Relaxed structures: Pnma MoO3(100) on Cmcm NaAlF4(010)

4 cells of MoO3(100) on 3 of NaAlF4(010), with [010] along [100]; the film is strained by +0.2% and −2.2% in the plane and +1.9% along its normal. The learned potential PET-MAD placed the film on the substrate, for up to three pairs of terminations. DFT then relaxed up to 6 Å on each side of the interface, with the rest of the substrate held and the rest of the film rigid, and the same atoms of each slab alone.

The interface (18 Al, 72 F, 24 Mo, 18 Na and 72 O atoms), relaxed in r2SCAN+rVV10:
204
Lattice="3.6063 0 0 0 15.6444 0 0 0 56" pbc="T T F"
F 3.605 0.036 6.669
F 3.606 2.583 6.679
Na 1.801 3.917 6.661
F 3.605 5.251 6.669
F 3.606 7.798 6.679
Na 1.801 9.132 6.661
F 3.605 10.466 6.669
F 3.606 13.012 6.679
Na 1.801 14.347 6.661
Al 3.606 1.304 7.884
Al 3.606 6.519 7.884
Al 3.606 11.734 7.884
F 1.802 1.302 7.979
F 1.802 6.516 7.979
F 1.802 11.731 7.979
F 3.604 2.602 9.191
F 0 5.211 9.182
F 3.604 7.816 9.191
F 0 10.426 9.182
F 3.604 13.031 9.191
F 0 15.641 9.182
F 1.803 3.912 10.393
F 1.803 9.127 10.393
F 1.803 14.341 10.393
Al 0.001 3.911 10.458
Al 0.001 9.126 10.458
Al 0.001 14.34 10.458
F 0 2.666 11.721
F 0 5.156 11.721
F 0 7.881 11.721
F 0 10.371 11.721
F 0 13.096 11.721
F 0 15.586 11.721
Na 1.803 1.304 12.074
Na 1.803 6.519 12.074
Na 1.803 11.733 12.074
Na 0 3.911 13.689
Na 0 9.126 13.689
Na 0 14.341 13.689
F 1.803 0.059 14.043
F 1.803 2.549 14.043
F 1.803 5.274 14.043
F 1.803 7.764 14.043
F 1.803 10.488 14.043
F 1.803 12.978 14.043
Al 1.803 1.304 15.306
Al 1.803 6.519 15.306
Al 1.803 11.733 15.306
F 0 1.304 15.37
F 0 6.519 15.37
F 0 11.733 15.37
F 1.803 0 16.573
F 1.803 2.607 16.573
F 1.803 5.215 16.573
F 1.803 7.822 16.573
F 1.803 10.43 16.573
F 1.803 13.037 16.573
F 0 3.911 17.776
Al 1.803 3.911 17.84
F 0 9.126 17.776
Al 1.803 9.126 17.84
F 0 14.341 17.776
Al 1.803 14.341 17.84
F 1.803 2.666 19.103
F 1.803 5.156 19.103
F 1.803 7.881 19.103
F 1.803 10.371 19.103
F 1.803 13.096 19.103
F 1.803 15.586 19.103
Na 0 1.304 19.457
Na 0 6.519 19.457
Na 0 11.733 19.457
Na 1.803 3.911 21.072
Na 1.803 9.126 21.072
Na 1.803 14.341 21.072
F 0 0.059 21.425
F 0 2.549 21.425
F 0 5.274 21.425
F 0 7.764 21.425
F 0 10.488 21.425
F 0 12.978 21.425
Al 0 1.305 22.693
Al 0 6.517 22.693
Al 0 11.733 22.689
F 1.804 1.308 22.76
F 1.803 6.515 22.759
F 1.803 11.734 22.758
F 0.001 2.605 23.983
F 0.001 5.216 23.982
F 0.001 7.825 23.966
F 0 10.432 23.971
F 0.001 13.031 23.975
F 0.001 15.64 23.964
F 1.804 3.912 25.199
F 1.804 9.128 25.178
F 1.804 14.338 25.18
Al 0.001 3.913 25.29
Al 0.001 9.124 25.271
Al 0.001 14.343 25.272
Na 1.805 1.297 26.524
F 0.001 2.645 26.511
F 0.001 5.181 26.511
Na 1.804 6.532 26.546
F 0.001 7.855 26.482
F 0.001 10.39 26.489
Na 1.804 11.734 26.454
F 0.001 13.081 26.496
F 0.002 15.617 26.478
O 1.814 0.039 28.927
O 1.816 3.885 28.946
O 1.815 7.749 28.939
O 1.815 11.716 28.927
Mo 1.816 0.15 30.591
Mo 1.816 4.053 30.602
Mo 1.816 7.958 30.594
Mo 1.816 11.878 30.587
O 1.816 5.786 30.832
O 1.816 9.695 30.79
O 1.816 13.611 30.804
O 1.816 1.876 30.851
O 0.013 3.73 31.183
O 0.013 7.647 31.176
O 0.013 11.557 31.164
O 0.013 15.463 31.164
O 1.817 3.771 33.019
O 1.817 7.686 33.007
O 1.816 11.593 33.001
O 1.816 15.5 33.01
O 0.013 1.714 33.353
O 0.013 5.631 33.353
O 0.013 9.544 33.35
O 0.013 13.45 33.35
Mo 0.013 3.443 33.58
Mo 0.013 7.357 33.579
Mo 0.013 11.271 33.579
Mo 0.013 15.18 33.58
O 0.013 3.61 35.242
O 0.013 7.521 35.242
O 0.013 11.432 35.242
O 0.013 15.343 35.242
O 1.817 1.654 35.869
O 1.817 5.565 35.869
O 1.817 9.476 35.869
O 1.817 13.387 35.869
Mo 1.819 1.505 37.537
Mo 1.819 5.416 37.537
Mo 1.819 9.327 37.537
Mo 1.819 13.238 37.537
O 1.821 3.693 37.772
O 1.821 7.604 37.772
O 1.821 11.515 37.772
O 1.821 15.426 37.772
O 0.016 1.838 38.108
O 0.016 5.749 38.108
O 0.016 9.66 38.108
O 0.016 13.571 38.108
O 1.817 1.786 39.934
O 1.817 5.697 39.934
O 1.817 9.608 39.934
O 1.817 13.519 39.934
O 0.013 3.84 40.276
O 0.013 7.751 40.276
O 0.013 11.662 40.276
O 0.013 15.573 40.276
Mo 0.015 2.117 40.505
Mo 0.015 6.028 40.505
Mo 0.015 9.939 40.505
Mo 0.015 13.85 40.505
O 0.017 1.961 42.174
O 0.017 5.872 42.174
O 0.017 9.783 42.174
O 0.017 13.694 42.174
O 1.818 0.004 42.81
O 1.818 3.915 42.81
O 1.818 7.826 42.81
O 1.818 11.737 42.81
Mo 1.816 0.159 44.475
Mo 1.816 4.07 44.475
Mo 1.816 7.981 44.475
Mo 1.816 11.892 44.475
O 1.814 1.884 44.708
O 1.814 5.795 44.708
O 1.814 9.706 44.708
O 1.814 13.617 44.708
O 0.011 3.742 45.043
O 0.011 7.653 45.043
O 0.011 11.564 45.043
O 0.011 15.475 45.043
O 1.814 3.785 46.884
O 1.814 7.696 46.884
O 1.814 11.608 46.884
O 1.814 15.519 46.884
O 0.012 1.733 47.246
O 0.012 5.644 47.246
O 0.012 9.555 47.246
O 0.012 13.466 47.246
Mo 0.01 3.465 47.466
Mo 0.01 7.376 47.466
Mo 0.01 11.287 47.466
Mo 0.01 15.198 47.466
O 0.009 3.639 49.123
O 0.009 7.55 49.123
O 0.009 11.461 49.123
O 0.009 15.373 49.123

The strained slab of Pnma MoO3(100) alone (24 Mo and 72 O atoms), relaxed in r2SCAN+rVV10:
96
Lattice="3.6063 0 0 0 15.6444 0 0 0 33.6" pbc="T T F"
O 1.818 3.879 6.758
O 1.821 7.789 6.758
O 1.821 11.7 6.758
O 1.819 15.612 6.758
Mo 1.819 0.129 8.415
Mo 1.818 4.04 8.415
Mo 1.821 7.951 8.415
Mo 1.821 11.862 8.415
O 1.819 1.861 8.641
O 1.818 5.772 8.64
O 1.821 9.684 8.641
O 1.821 13.595 8.641
O 0.015 3.718 8.991
O 0.018 7.63 8.991
O 0.018 11.541 8.991
O 0.016 15.451 8.991
O 1.822 3.756 10.827
O 1.821 7.667 10.827
O 1.821 11.578 10.827
O 1.822 15.489 10.827
O 0.018 1.702 11.169
O 0.018 5.613 11.169
O 0.018 9.524 11.169
O 0.018 13.435 11.169
Mo 0.019 3.43 11.398
Mo 0.018 7.341 11.398
Mo 0.018 11.252 11.398
Mo 0.018 15.163 11.398
O 0.018 3.592 13.06
O 0.018 7.503 13.06
O 0.018 11.414 13.06
O 0.018 15.325 13.06
O 1.822 1.636 13.688
O 1.822 5.547 13.688
O 1.822 9.458 13.688
O 1.822 13.37 13.688
Mo 1.824 1.487 15.355
Mo 1.824 5.398 15.355
Mo 1.824 9.309 15.355
Mo 1.824 13.22 15.355
O 1.826 3.675 15.591
O 1.826 7.586 15.591
O 1.826 11.497 15.591
O 1.826 15.408 15.591
O 0.021 1.82 15.926
O 0.021 5.731 15.926
O 0.021 9.642 15.926
O 0.021 13.553 15.926
O 1.822 1.768 17.752
O 1.822 5.679 17.752
O 1.822 9.59 17.752
O 1.822 13.501 17.752
O 0.018 3.822 18.095
O 0.018 7.733 18.095
O 0.018 11.644 18.095
O 0.018 15.555 18.095
Mo 0.02 2.099 18.324
Mo 0.02 6.01 18.324
Mo 0.02 9.921 18.324
Mo 0.02 13.832 18.324
O 0.022 1.943 19.992
O 0.022 5.854 19.992
O 0.022 9.765 19.992
O 0.022 13.677 19.992
O 1.823 3.897 20.628
O 1.823 7.808 20.628
O 1.823 11.719 20.628
O 1.823 15.63 20.628
Mo 1.821 0.141 22.294
Mo 1.821 4.052 22.294
Mo 1.821 7.963 22.294
Mo 1.821 11.874 22.294
O 1.819 1.866 22.526
O 1.819 5.777 22.526
O 1.819 9.688 22.526
O 1.819 13.599 22.526
O 0.016 3.724 22.861
O 0.016 7.635 22.861
O 0.016 11.546 22.861
O 0.016 15.457 22.861
O 1.819 3.767 24.703
O 1.819 7.678 24.703
O 1.819 11.59 24.703
O 1.819 15.501 24.703
O 0.017 1.715 25.064
O 0.017 5.626 25.064
O 0.017 9.537 25.064
O 0.017 13.448 25.064
Mo 0.015 3.447 25.284
Mo 0.015 7.358 25.284
Mo 0.015 11.269 25.284
Mo 0.015 15.18 25.284
O 0.015 3.621 26.941
O 0.015 7.532 26.941
O 0.015 11.443 26.941
O 0.015 15.354 26.941
